Relaxed point defects in Ba2Sb2O7 (Imma)

Each is one defect in a periodic cell, named by the atoms that it adds and removes. Nearby atoms may have rearranged, and its site needn't be the most stable one. Unless it was free, the lattice is the bulk crystal's, which may come from another functional.

One O vacancy (Ba16O55Sb16, charge +2), loosely relaxed in r2SCAN:
87
Lattice="7.6886 0 -7.9891 7.6886 0 7.9891 7.6886 -10.6183 0" pbc="T T T"
Ba 15.376 -10.584 -7.95
Sb 11.548 -5.301 -7.948
O 13.071 -6.514 -7.252
O 11.551 -4.35 -6.305
Sb 13.447 -7.983 -5.975
Ba 9.59 -2.649 -5.978
O 7.688 -0.923 -5.625
O 11.541 -7.957 -5.21
O 13.838 -9.359 -4.608
O 16.915 -9.359 -4.608
O 13.959 -6.611 -4.452
Sb 15.377 -10.593 -3.986
Ba 11.533 -5.319 -3.981
Ba 11.553 -0.061 -3.975
O 9.182 -4.017 -3.445
O 6.185 -1.248 -3.358
O 9.192 -1.246 -3.357
O 13.966 -4.362 -3.058
O 11.561 -2.719 -2.766
O 15.375 -9.572 -2.377
O 7.689 -6.22 -2.38
Ba 9.582 -7.985 -2.088
Sb 5.767 -2.665 -2.022
Sb 9.61 -2.664 -2.022
Sb 13.463 -2.667 -1.958
Ba 13.436 -7.934 -1.878
Ba 17.319 -7.937 -1.879
O 11.594 -9.602 -1.678
O 19.16 -9.603 -1.677
O 11.492 -6.245 -1.604
O 7.688 -2.661 -1.237
O 15.377 -2.637 -1.179
O 5.314 -1.261 -0.651
O 2.328 -1.188 -0.697
O 13.048 -1.187 -0.699
O 5.356 -4.033 -0.623
O 10.02 -4.033 -0.623
O 10.063 -1.262 -0.649
O 13.026 -3.991 -0.53
O 17.727 -3.992 -0.53
Ba 15.376 -5.322 -0.114
Ba 7.689 -0.002 -0.078
Sb 11.514 -10.571 -0.032
Sb 19.239 -10.573 -0.031
Ba 7.688 -5.332 -0.044
Sb 11.517 -5.3 0.043
O 10.027 -9.281 0.556
O 13.045 -9.334 0.594
O 17.709 -9.335 0.595
O 20.726 -9.281 0.556
O 13.048 -6.567 0.617
O 17.706 -6.568 0.616
O 9.994 -6.512 0.739
O 15.377 -7.947 1.206
O 7.689 -7.937 1.296
O 3.784 -0.879 1.621
O 11.594 -0.88 1.622
O 11.514 -4.348 1.686
Ba 5.73 -2.564 1.775
Ba 9.649 -2.563 1.777
Sb 9.619 -7.982 2.015
Sb 13.459 -7.974 1.999
Sb 17.294 -7.975 1.999
Ba 13.474 -2.651 2.012
O 15.377 -4.464 2.22
O 7.689 -4.218 2.291
O 7.689 -0.916 2.268
O 11.524 -7.956 2.779
O 13.872 -9.373 3.379
O 16.882 -9.373 3.38
O 13.866 -6.601 3.385
O 16.889 -6.6 3.385
O 9.106 -6.611 3.538
Sb 7.688 -5.24 3.842
Sb 15.377 -5.313 3.938
Ba 11.534 -5.319 4.008
Sb 7.689 -0.075 3.953
Ba 11.511 -0.064 4.011
O 13.883 -4.018 4.545
O 6.217 -1.461 4.511
O 9.161 -1.459 4.512
O 9.1 -4.361 4.929
O 11.504 -2.719 5.223
O 15.377 -9.808 5.625
Ba 13.483 -7.985 5.9
Sb 9.602 -2.667 6.032
O 11.573 -6.246 6.384

One O vacancy (Ba16O55Sb16, charge +1, atomic moments summing to 0.7 μB), loosely relaxed in r2SCAN:
87
Lattice="7.6886 0 -7.9891 7.6886 0 7.9891 7.6886 -10.6183 0" pbc="T T T"
Ba 15.376 -10.591 -7.955
Sb 11.54 -5.3 -7.965
O 13.043 -6.559 -7.334
O 11.57 -4.368 -6.311
Sb 13.438 -7.987 -5.991
Ba 9.61 -2.664 -5.978
O 7.688 -0.963 -5.632
O 11.517 -7.973 -5.239
O 13.845 -9.394 -4.639
O 16.909 -9.394 -4.639
O 13.869 -6.649 -4.53
Sb 15.377 -10.608 -4.001
Ba 11.526 -5.309 -3.992
Sb 15.377 -5.332 -4
Ba 11.55 -0.041 -3.985
O 9.178 -4.011 -3.442
O 6.19 -1.248 -3.351
O 9.186 -1.247 -3.351
O 13.878 -4.216 -3.133
O 11.53 -2.678 -2.759
O 15.376 -9.588 -2.386
O 7.689 -6.201 -2.349
Ba 9.59 -7.965 -2.045
Sb 5.772 -2.663 -2.012
Sb 9.604 -2.663 -2.012
Sb 13.447 -2.643 -1.966
Ba 13.428 -7.954 -1.93
Ba 17.325 -7.953 -1.93
O 11.595 -9.62 -1.67
O 19.157 -9.619 -1.67
O 11.533 -6.235 -1.631
O 7.688 -2.668 -1.225
O 15.377 -2.62 -1.188
O 2.341 -1.189 -0.678
O 13.035 -1.188 -0.679
O 5.363 -4.044 -0.625
O 10.014 -4.044 -0.626
O 5.336 -1.275 -0.623
O 10.039 -1.274 -0.623
O 13.019 -3.973 -0.52
O 17.735 -3.973 -0.519
Ba 15.377 -5.268 -0.123
Ba 7.688 -0.003 -0.066
Sb 11.539 -10.588 -0.018
Sb 19.213 -10.587 -0.019
Ba 7.689 -5.339 0.025
Sb 11.526 -5.3 0.024
O 10.039 -9.313 0.564
O 13.056 -9.332 0.591
O 17.697 -9.331 0.591
O 20.713 -9.313 0.564
O 13.064 -6.558 0.607
O 17.69 -6.559 0.606
O 10.023 -6.559 0.656
O 15.377 -7.939 1.198
O 7.688 -7.957 1.262
O 3.822 -0.907 1.632
O 11.554 -0.906 1.631
O 11.495 -4.367 1.677
Ba 5.768 -2.617 1.862
Ba 9.609 -2.618 1.861
Sb 9.627 -7.987 1.999
Sb 13.467 -7.964 1.994
Sb 17.287 -7.964 1.993
Ba 13.456 -2.664 2.011
O 15.377 -4.462 2.233
O 7.689 -0.908 2.287
O 7.689 -4.328 2.398
O 11.548 -7.973 2.751
O 13.877 -9.356 3.378
O 16.877 -9.355 3.379
O 13.873 -6.597 3.392
O 16.882 -6.597 3.391
O 9.197 -6.649 3.46
Ba 11.539 -5.309 3.996
Sb 15.377 -5.312 3.954
Sb 7.689 -0.039 3.969
Ba 11.516 -0.041 4.004
O 13.887 -4.012 4.548
O 6.203 -1.378 4.539
O 9.174 -1.377 4.539
O 9.188 -4.216 4.856
O 11.535 -2.678 5.231
O 15.377 -9.754 5.638
Ba 13.475 -7.965 5.944
Sb 9.618 -2.643 6.023
O 11.532 -6.235 6.358

One Ba vacancy (Ba15O56Sb16, charge -2), relaxed in r2SCAN:
87
Lattice="7.6886 0 -7.9891 7.6886 0 7.9891 7.6886 -10.6183 0" pbc="T T T"
Sb 11.522 -5.288 -7.951
Ba 7.691 -0.008 -7.972
O 13.031 -6.574 -7.355
O 11.597 -4.289 -6.333
Sb 13.455 -7.965 -5.994
Ba 9.606 -2.654 -5.994
O 7.623 -1.02 -5.655
O 11.561 -7.965 -5.15
O 16.829 -9.436 -4.842
O 13.878 -9.353 -4.632
O 13.877 -6.575 -4.632
O 9.188 -6.616 -4.498
Ba 11.53 -5.305 -4.016
Sb 7.698 -0.022 -4.038
Ba 19.103 -10.46 -3.929
O 9.178 -4.066 -3.368
O 13.854 -4.015 -3.398
O 6.168 -1.297 -3.399
O 9.201 -1.322 -3.427
O 11.525 -2.661 -2.75
O 15.44 -9.72 -2.414
O 15.44 -6.21 -2.412
O 7.615 -6.265 -2.31
Ba 13.619 -7.963 -2.107
Ba 9.611 -7.966 -2
Sb 5.766 -2.656 -1.999
Sb 9.61 -2.668 -1.999
Sb 13.455 -2.655 -2
O 11.607 -9.664 -1.688
O 11.605 -6.264 -1.688
O 19.158 -9.719 -1.587
O 7.695 -2.662 -1.248
O 15.385 -2.65 -1.248
O 10.043 -4.066 -0.631
O 13.066 -4.057 -0.605
O 5.364 -4.014 -0.6
O 17.709 -3.989 -0.572
O 5.379 -1.252 -0.606
O 10.021 -1.322 -0.572
O 13.054 -1.296 -0.6
O 2.355 -1.245 -0.632
Ba 15.498 -10.464 -0.067
Ba 15.495 -5.466 -0.069
Sb 11.561 -10.586 -0.025
Ba 7.691 -5.301 0.02
Sb 11.559 -5.342 -0.024
Sb 11.524 -0.021 0.037
O 10.033 -9.313 0.499
O 10.033 -6.616 0.499
O 20.72 -9.353 0.633
O 13.084 -9.344 0.602
O 13.083 -6.586 0.601
O 17.77 -9.434 0.842
O 17.769 -6.493 0.844
O 7.659 -7.963 1.15
O 15.406 -7.964 1.315
O 11.49 -4.46 1.665
O 11.597 -1.02 1.654
O 3.803 -0.852 1.664
Sb 9.585 -7.965 1.913
Sb 13.455 -7.964 1.995
Ba 13.457 -2.792 1.994
Ba 9.606 -2.654 1.994
Ba 5.772 -2.519 1.995
Sb 17.323 -7.965 2.078
O 15.418 -4.46 2.326
O 7.623 -4.291 2.336
O 7.73 -0.85 2.325
O 11.503 -7.964 2.674
O 9.139 -6.494 3.147
O 13.826 -9.344 3.388
O 13.826 -6.585 3.389
O 16.876 -9.313 3.491
Sb 15.349 -10.587 4.014
Sb 7.696 -5.289 3.954
Sb 15.349 -5.343 4.015
Ba 11.53 -0.007 3.972
Ba 11.412 -5.469 4.06
O 13.841 -4.059 4.596
O 9.201 -3.989 4.562
O 6.154 -1.253 4.595
O 9.178 -1.245 4.621
O 11.525 -2.648 5.239
O 15.304 -9.665 5.678
Sb 9.61 -2.643 5.989
Ba 13.29 -7.967 6.097
O 11.47 -6.211 6.405

One Ba vacancy (Ba15O56Sb16, charge -1, atomic moments summing to 0.9 μB), relaxed in r2SCAN:
87
Lattice="7.6886 0 -7.9891 7.6886 0 7.9891 7.6886 -10.6183 0" pbc="T T T"
Sb 11.526 -5.288 -7.953
Ba 7.692 -0.006 -7.977
O 13.029 -6.577 -7.362
O 11.597 -4.296 -6.335
Sb 13.455 -7.965 -5.994
Ba 9.616 -2.655 -5.992
O 7.625 -1.016 -5.653
O 11.556 -7.966 -5.158
O 16.829 -9.432 -4.834
O 13.88 -9.353 -4.627
O 13.878 -6.574 -4.631
O 9.186 -6.612 -4.51
Ba 11.529 -5.3 -4.015
Sb 7.696 -0.023 -4.036
Ba 19.108 -10.468 -3.921
O 9.177 -4.065 -3.371
O 13.864 -4.038 -3.376
O 6.177 -1.267 -3.371
O 9.195 -1.316 -3.42
O 11.528 -2.663 -2.753
O 15.481 -9.678 -2.427
O 15.469 -6.247 -2.428
O 7.618 -6.262 -2.319
Ba 13.597 -7.964 -2.09
Ba 9.606 -7.965 -1.998
Sb 5.766 -2.655 -2
Sb 9.611 -2.671 -2
Sb 13.455 -2.655 -2
O 11.601 -9.668 -1.68
O 11.598 -6.26 -1.679
O 19.13 -9.684 -1.572
O 7.693 -2.665 -1.245
O 15.381 -2.648 -1.245
O 10.045 -4.062 -0.625
O 5.356 -4.044 -0.628
O 13.064 -4.045 -0.597
O 5.376 -1.268 -0.595
O 10.027 -1.315 -0.581
O 13.046 -1.273 -0.623
O 2.355 -1.247 -0.628
Ba 15.488 -10.471 -0.077
Ba 15.491 -5.463 -0.079
Sb 11.563 -10.594 -0.019
Ba 7.691 -5.302 0.013
Sb 11.563 -5.335 -0.018
Sb 11.526 -0.023 0.038
O 10.035 -9.317 0.511
O 10.034 -6.609 0.512
O 20.719 -9.356 0.632
O 13.082 -9.346 0.601
O 13.081 -6.585 0.6
O 17.769 -9.433 0.834
O 17.77 -6.496 0.836
O 7.665 -7.963 1.158
O 15.407 -7.965 1.311
O 11.493 -4.46 1.676
O 11.597 -1.017 1.655
O 3.8 -0.847 1.675
Sb 9.594 -7.963 1.913
Sb 13.455 -7.964 1.995
Ba 13.454 -2.79 1.99
Ba 9.615 -2.654 1.997
Ba 5.758 -2.52 2.002
Sb 17.315 -7.965 2.078
O 15.42 -4.462 2.316
O 7.624 -4.292 2.335
O 7.727 -0.851 2.316
O 11.503 -7.963 2.678
O 9.141 -6.496 3.157
O 13.828 -9.344 3.39
O 13.827 -6.583 3.388
O 16.875 -9.32 3.478
Sb 15.346 -10.592 4.01
Sb 7.694 -5.288 3.952
Sb 15.346 -5.336 4.009
Ba 11.528 -0.012 3.975
Ba 11.422 -5.456 4.069
O 9.194 -3.996 4.57
O 13.846 -4.042 4.585
O 6.157 -1.266 4.587
O 9.175 -1.248 4.616
O 11.528 -2.646 5.235
O 15.309 -9.667 5.67
Sb 9.61 -2.64 5.989
Ba 13.312 -7.965 6.082
O 11.431 -6.249 6.417
O 10.026 -3.994 7.41

One Sb vacancy (Ba16O56Sb15, charge -5), loosely relaxed in r2SCAN:
87
Lattice="7.6886 0 -7.9891 7.6886 0 7.9891 7.6886 -10.6183 0" pbc="T T T"
O 12.895 -6.546 -7.4
O 11.491 -4.335 -6.382
Sb 13.439 -7.96 -6.06
Ba 9.609 -2.6 -5.993
O 7.63 -1.035 -5.608
O 11.528 -7.962 -5.255
O 13.837 -9.362 -4.658
O 13.835 -6.563 -4.655
O 9.229 -6.569 -4.619
O 16.793 -9.514 -4.476
Ba 11.536 -5.329 -4.056
Sb 7.735 -5.308 -3.95
Sb 15.366 -5.29 -3.97
Sb 7.679 -0.015 -3.972
O 9.24 -4.062 -3.38
O 13.843 -4.004 -3.394
O 6.156 -1.3 -3.394
O 9.184 -1.346 -3.376
O 11.544 -2.652 -2.756
Ba 17.227 -7.962 -2.44
O 15.244 -9.754 -2.257
O 7.755 -6.22 -2.276
O 15.241 -6.169 -2.254
Ba 13.455 -7.963 -1.996
Sb 5.767 -2.686 -1.999
Sb 9.612 -2.652 -1.999
Sb 13.456 -2.619 -1.999
O 11.669 -9.756 -1.744
O 19.156 -9.705 -1.721
O 11.665 -6.17 -1.74
Ba 9.686 -7.965 -1.556
O 7.679 -2.654 -1.244
O 15.368 -2.654 -1.243
O 5.347 -4.057 -0.617
O 17.67 -4.061 -0.617
O 10.039 -3.958 -0.622
O 13.066 -4.004 -0.604
O 2.352 -1.349 -0.619
O 5.38 -1.301 -0.603
O 9.983 -1.244 -0.618
O 13.036 -1.246 -0.619
Sb 19.176 -10.617 -0.047
Sb 11.544 -5.289 -0.025
Sb 3.857 -0.016 -0.028
Ba 15.377 -10.598 0.058
Ba 15.376 -5.328 0.06
Ba 7.764 -10.437 0.203
Ba 7.761 -5.477 0.198
O 10.121 -9.514 0.475
O 10.117 -6.408 0.478
O 17.682 -9.355 0.62
O 20.585 -9.375 0.589
O 17.684 -6.571 0.617
O 13.078 -9.362 0.655
O 13.075 -6.562 0.657
O 7.363 -7.958 0.884
O 15.384 -7.962 1.255
O 11.593 -4.271 1.612
O 3.906 -1.033 1.611
O 11.491 -0.971 1.606
Sb 17.3 -7.962 1.995
Ba 5.772 -2.654 1.997
Ba 9.611 -2.705 2
Ba 13.457 -2.651 1.993
Sb 13.474 -7.963 2.061
O 7.631 -4.274 2.382
O 15.42 -4.336 2.385
O 7.733 -0.97 2.384
O 11.859 -7.964 3.099
O 14.016 -9.378 3.402
O 16.917 -9.352 3.374
O 14.016 -6.548 3.401
O 9.104 -6.411 3.519
Ba 11.461 -10.436 3.795
Ba 11.461 -5.49 3.792
Ba 19.225 -10.595 3.931
Sb 7.736 0.001 4.039
O 13.875 -4.059 4.61
O 9.182 -3.957 4.612
O 6.187 -1.248 4.607
O 9.242 -1.244 4.61
O 11.543 -2.651 5.235
O 15.442 -9.709 5.715
Ba 13.454 -7.963 5.994
Sb 9.611 -2.652 5.991
O 11.468 -6.216 6.267
Sb 11.487 -5.305 7.941

One Sb vacancy (Ba16O56Sb15, charge -4, atomic moments summing to 0.8 μB), loosely relaxed in r2SCAN:
87
Lattice="7.6886 0 -7.9891 7.6886 0 7.9891 7.6886 -10.6183 0" pbc="T T T"
Ba 15.414 -10.462 -7.814
O 12.902 -6.545 -7.404
O 11.497 -4.347 -6.369
Sb 13.439 -7.961 -6.067
Ba 9.615 -2.62 -5.994
O 7.637 -1.035 -5.619
O 11.533 -7.962 -5.257
O 13.848 -9.363 -4.659
O 13.844 -6.562 -4.655
O 9.229 -6.571 -4.617
O 16.797 -9.523 -4.541
Sb 7.74 -5.308 -3.96
Ba 11.529 -5.34 -4.044
Sb 15.354 -5.276 -3.979
Sb 7.668 -0.03 -3.984
O 9.239 -4.051 -3.386
O 13.84 -4.02 -3.381
O 6.155 -1.287 -3.385
O 9.184 -1.329 -3.375
O 11.544 -2.651 -2.753
Ba 17.276 -7.96 -2.487
O 15.299 -9.719 -2.296
O 7.755 -6.212 -2.281
O 15.299 -6.205 -2.29
Ba 13.461 -7.963 -1.994
Sb 5.766 -2.689 -2
Sb 9.612 -2.651 -2
Sb 13.457 -2.616 -1.998
O 11.611 -9.717 -1.704
O 19.156 -9.712 -1.718
O 11.611 -6.206 -1.703
Ba 9.625 -7.961 -1.505
O 7.679 -2.657 -1.245
O 15.369 -2.652 -1.244
O 5.342 -4.05 -0.612
O 10.041 -3.974 -0.625
O 13.069 -4.019 -0.614
O 17.672 -4.05 -0.61
O 2.352 -1.33 -0.624
O 5.381 -1.286 -0.617
O 9.984 -1.255 -0.613
O 13.032 -1.255 -0.613
Ba 15.383 -10.585 0.044
Sb 19.172 -10.616 -0.039
Sb 11.556 -5.273 -0.016
Ba 15.382 -5.343 0.045
Sb 19.171 -5.307 -0.039
Sb 3.867 -0.03 -0.014
Ba 7.726 -5.453 0.173
O 10.121 -9.518 0.548
O 10.116 -6.397 0.536
O 17.682 -9.353 0.618
O 20.59 -9.377 0.585
O 17.683 -6.572 0.616
O 13.068 -9.361 0.657
O 13.063 -6.561 0.658
O 7.372 -7.958 0.879
O 15.378 -7.961 1.258
O 11.587 -4.272 1.62
O 3.902 -1.036 1.619
O 11.495 -0.961 1.619
Sb 17.3 -7.962 1.995
Ba 5.767 -2.653 1.998
Ba 9.613 -2.685 2.003
Ba 13.454 -2.652 1.995
Sb 13.473 -7.963 2.069
O 7.636 -4.273 2.375
O 15.416 -4.344 2.372
O 7.727 -0.96 2.371
O 11.851 -7.962 3.11
O 14.011 -9.378 3.406
O 16.918 -9.352 3.374
O 14.009 -6.545 3.405
O 9.1 -6.405 3.456
Ba 11.502 -10.469 3.815
Ba 11.493 -5.459 3.815
Ba 19.219 -10.583 3.944
Sb 15.429 -10.617 4.03
O 13.879 -4.052 4.604
O 9.181 -3.976 4.617
O 6.193 -1.257 4.603
O 9.24 -1.257 4.601
O 11.542 -2.656 5.235
O 15.445 -9.715 5.709
Ba 13.46 -7.965 5.994
Sb 9.611 -2.652 5.991
O 11.468 -6.212 6.271

One interstitial Ba atom (Ba17O56Sb16, charge +2), loosely relaxed in r2SCAN:
89
Lattice="7.6886 0 -7.9891 7.6886 0 7.9891 7.6886 -10.6183 0" pbc="T T T"
O 12.983 -6.445 -6.905
O 11.411 -4.212 -6.401
Ba 9.615 -2.49 -5.966
O 7.625 -0.765 -5.682
Sb 13.403 -7.966 -5.625
O 11.461 -7.967 -4.998
O 16.975 -9.346 -4.532
O 13.849 -9.326 -4.305
O 13.851 -6.605 -4.305
Ba 11.517 -5.255 -4.06
Sb 15.396 -10.604 -3.948
Sb 15.397 -5.326 -3.948
Ba 11.441 -0.2 -3.791
O 9.134 -1.435 -3.482
O 6.166 -4.026 -3.35
O 13.886 -4.036 -3.374
O 6.198 -1.276 -3.376
O 9.145 -4.254 -3.072
O 11.523 -2.715 -2.763
O 7.357 -6.424 -2.47
O 15.503 -9.756 -2.253
O 15.505 -6.176 -2.255
Ba 9.62 -7.964 -2.186
Ba 13.462 -7.964 -1.971
Sb 9.618 -2.652 -1.974
Sb 13.462 -2.703 -1.976
Sb 5.772 -2.606 -1.976
Ba 17.309 -7.966 -1.774
O 11.415 -9.756 -1.697
O 11.415 -6.171 -1.699
O 19.576 -9.503 -1.478
O 15.401 -2.719 -1.188
O 7.712 -2.591 -1.19
O 10.092 -1.044 -0.888
O 5.381 -4.022 -0.595
O 13.037 -4.038 -0.579
O 5.349 -1.27 -0.58
O 13.069 -1.289 -0.594
O 10.102 -3.869 -0.468
O 2.413 -1.439 -0.468
Ba 7.797 -5.098 -0.16
Sb 11.525 -10.602 -0.002
Sb 11.526 -5.325 -0.003
Sb 3.89 -5.301 0.051
Ba 15.41 -5.259 0.104
Ba 7.72 -0.049 0.109
Sb 11.578 -0.011 0.054
O 13.071 -9.324 0.357
O 13.071 -6.602 0.357
O 9.945 -9.348 0.587
O 9.945 -6.583 0.585
O 17.78 -9.348 0.66
O 17.78 -6.58 0.66
O 15.46 -7.961 1.049
O 20.674 -9.484 1.081
O 7.62 -7.967 1.523
O 11.411 -1.098 1.593
Sb 13.518 -7.963 1.676
O 11.608 -4.544 1.731
O 3.921 -0.768 1.731
Sb 9.616 -7.965 2.022
Sb 17.305 -7.964 2.018
Ba 9.619 -2.82 2.027
Ba 5.771 -2.658 2.016
Ba 13.457 -2.652 2.017
O 7.626 -4.545 2.307
O 15.503 -4.211 2.445
O 7.816 -1.101 2.448
O 11.615 -7.963 2.523
O 13.938 -9.484 2.957
O 13.936 -6.444 2.96
O 16.831 -9.351 3.375
O 16.831 -6.577 3.375
O 9.288 -6.581 3.455
Ba 11.514 -0.057 3.931
Sb 15.345 -5.297 3.985
Sb 7.657 -0.011 3.987
Ba 11.44 -5.107 4.2
O 9.134 -3.874 4.508
O 6.166 -1.282 4.64
Ba 12.914 -7.969 4.674
O 9.144 -1.053 4.92
O 11.522 -2.593 5.225
O 15.046 -9.502 5.521
Sb 9.618 -2.657 6.015
O 11.889 -6.428 6.509
O 10.093 -4.266 7.098
Ba 14.018 -7.962 7.364
Ba 7.796 -0.21 7.829

One interstitial Sb atom (Ba16O56Sb17, charge +5), loosely relaxed in r2SCAN:
89
Lattice="7.6886 0 -7.9891 7.6886 0 7.9891 7.6886 -10.6183 0" pbc="T T T"
O 13.076 -6.484 -7.208
O 11.533 -4.028 -6.676
Sb 13.471 -8.015 -5.947
O 7.729 -0.908 -5.633
Ba 9.475 -2.655 -5.494
O 11.534 -7.962 -5.23
O 13.855 -9.38 -4.597
O 16.893 -9.307 -4.556
O 9.205 -6.624 -4.557
O 13.863 -6.625 -4.556
Ba 11.534 -5.318 -4.096
Sb 15.392 -10.564 -3.999
Sb 15.364 -5.367 -4
Ba 3.845 -0.003 -3.967
O 6.193 -1.263 -3.478
O 9.182 -4.065 -3.3
O 13.885 -4.066 -3.301
O 9.182 -1.247 -3.301
O 11.534 -2.657 -2.814
O 15.294 -9.707 -2.32
O 7.605 -6.224 -2.321
O 15.462 -6.224 -2.321
Sb 6.028 -2.657 -2.183
Ba 17.281 -8.053 -2.066
Ba 9.59 -7.878 -2.066
Ba 13.477 -7.878 -2.066
Sb 13.395 -2.657 -1.95
Sb 9.673 -2.656 -1.95
O 19.221 -9.776 -1.727
O 11.535 -6.154 -1.728
O 11.533 -9.587 -1.615
O 7.739 -2.656 -1.226
O 15.329 -2.66 -1.226
O 5.311 -3.952 -0.687
O 2.378 -1.362 -0.689
O 5.307 -1.355 -0.691
O 10.045 -4.03 -0.575
O 13.023 -4.029 -0.574
O 10.045 -1.285 -0.574
O 13.023 -1.284 -0.575
Sb 3.845 -2.657 -0.266
Ba 15.42 -10.608 0.021
Sb 19.222 -10.593 -0.01
Ba 23.026 -10.608 0.021
Ba 7.73 -5.325 0.022
Sb 11.534 -5.339 -0.01
Ba 15.337 -5.326 0.02
Sb 11.536 -10.34 0.077
Sb 19.221 -5.59 0.077
O 17.729 -9.27 0.564
O 20.715 -9.269 0.563
O 10.042 -6.665 0.562
O 13.026 -6.664 0.562
O 9.991 -9.448 0.781
O 13.079 -9.446 0.781
O 17.679 -6.487 0.779
O 7.69 -7.966 1.279
O 15.378 -7.966 1.28
O 3.845 -1.286 1.31
O 11.534 -4.446 1.668
O 11.533 -0.868 1.668
Ba 9.623 -2.657 1.858
Ba 13.442 -2.655 1.857
Sb 17.285 -8.016 2.043
Sb 9.597 -7.918 2.042
Sb 13.471 -7.917 2.043
O 7.65 -4.405 2.356
O 15.418 -4.403 2.356
O 7.649 -0.908 2.355
Ba 5.906 -2.657 2.495
O 11.534 -7.971 2.759
O 16.901 -9.38 3.393
O 13.863 -9.307 3.434
O 9.212 -6.552 3.391
O 13.856 -6.551 3.391
Ba 11.535 -10.612 3.896
Sb 15.365 -10.565 3.99
Sb 15.391 -5.366 3.989
Ba 11.533 -5.313 4.023
O 9.188 -4.051 4.51
O 13.88 -4.051 4.511
O 9.187 -1.263 4.51
O 6.197 -1.249 4.688
O 11.534 -2.657 5.568
O 15.463 -9.709 5.669
Sb 9.351 -2.657 5.805
Ba 13.476 -8.056 5.924
O 11.536 -6.344 6.375
O 10.072 -3.959 7.299

One interstitial Sb atom (Ba16O56Sb17, charge +3), loosely relaxed in r2SCAN:
89
Lattice="7.6886 0 -7.9891 7.6886 0 7.9891 7.6886 -10.6183 0" pbc="T T T"
O 11.538 -4.623 -6.422
Sb 13.482 -8.039 -5.984
O 7.769 -0.951 -5.631
Ba 9.575 -2.659 -5.44
O 11.533 -7.959 -5.288
O 13.872 -9.373 -4.59
O 16.892 -9.34 -4.613
O 13.862 -6.616 -4.618
Sb 15.384 -10.59 -4.003
Ba 11.535 -5.386 -3.972
Sb 15.369 -5.367 -4.006
O 6.196 -1.273 -3.484
O 9.191 -4.086 -3.291
O 13.877 -4.088 -3.289
O 9.188 -1.251 -3.288
O 11.534 -2.669 -2.78
O 15.31 -9.723 -2.327
O 7.624 -6.234 -2.332
O 15.443 -6.238 -2.331
Sb 5.858 -2.67 -2.189
Ba 17.261 -8.074 -2.027
Ba 9.574 -7.891 -2.019
Ba 13.494 -7.89 -2.021
Sb 9.632 -2.67 -1.936
Sb 13.437 -2.671 -1.935
O 11.533 -9.57 -1.699
O 19.223 -9.729 -1.618
O 11.534 -6.224 -1.626
O 7.662 -2.672 -1.273
O 15.406 -2.673 -1.27
O 5.227 -4.008 -0.744
O 2.462 -1.339 -0.735
O 5.228 -1.336 -0.735
O 10.022 -4.039 -0.569
O 13.045 -4.038 -0.568
O 10.024 -1.303 -0.569
O 13.045 -1.303 -0.57
Sb 11.534 -10.274 0.024
Sb 19.22 -5.7 0.018
Ba 7.667 -5.278 0.005
Sb 11.534 -5.312 0.036
Ba 15.398 -5.28 0.002
Ba 7.671 -0.066 0.003
Ba 15.397 -0.066 0.002
Sb 11.535 -0.03 0.038
Sb 3.847 -2.683 0.114
O 9.956 -9.248 0.545
O 13.112 -9.248 0.544
O 5.422 -6.72 0.539
O 17.642 -6.719 0.542
O 17.689 -9.42 0.64
O 20.758 -9.421 0.641
O 10.002 -6.546 0.632
O 13.065 -6.546 0.632
O 7.69 -7.979 1.258
O 15.377 -7.98 1.259
O 3.846 -0.722 1.578
O 11.533 -4.374 1.681
O 11.535 -0.973 1.682
Ba 9.6 -2.669 1.928
Ba 13.468 -2.67 1.927
Sb 17.273 -8.04 2.007
Sb 9.588 -7.923 2.006
Sb 13.48 -7.923 2.006
O 7.603 -4.384 2.357
O 15.468 -4.384 2.354
O 7.608 -0.951 2.359
Ba 5.805 -2.661 2.554
O 11.534 -7.999 2.704
O 16.883 -9.374 3.399
O 13.863 -9.34 3.377
O 9.195 -6.581 3.392
O 13.873 -6.581 3.391
O 16.894 -6.617 3.373
Ba 11.533 -10.573 4.021
Sb 15.371 -10.591 3.986
Sb 15.387 -5.366 3.981
Ba 11.535 -5.328 3.999
Ba 11.533 -0.013 3.993
O 9.18 -4.064 4.502
O 13.888 -4.062 4.499
O 9.182 -1.274 4.507
O 6.191 -1.251 4.703
O 11.533 -2.668 5.166
O 15.445 -9.721 5.661
Sb 9.52 -2.671 5.801
Ba 13.494 -8.072 5.963
O 11.532 -6.4 6.284
O 10.154 -4.011 7.249
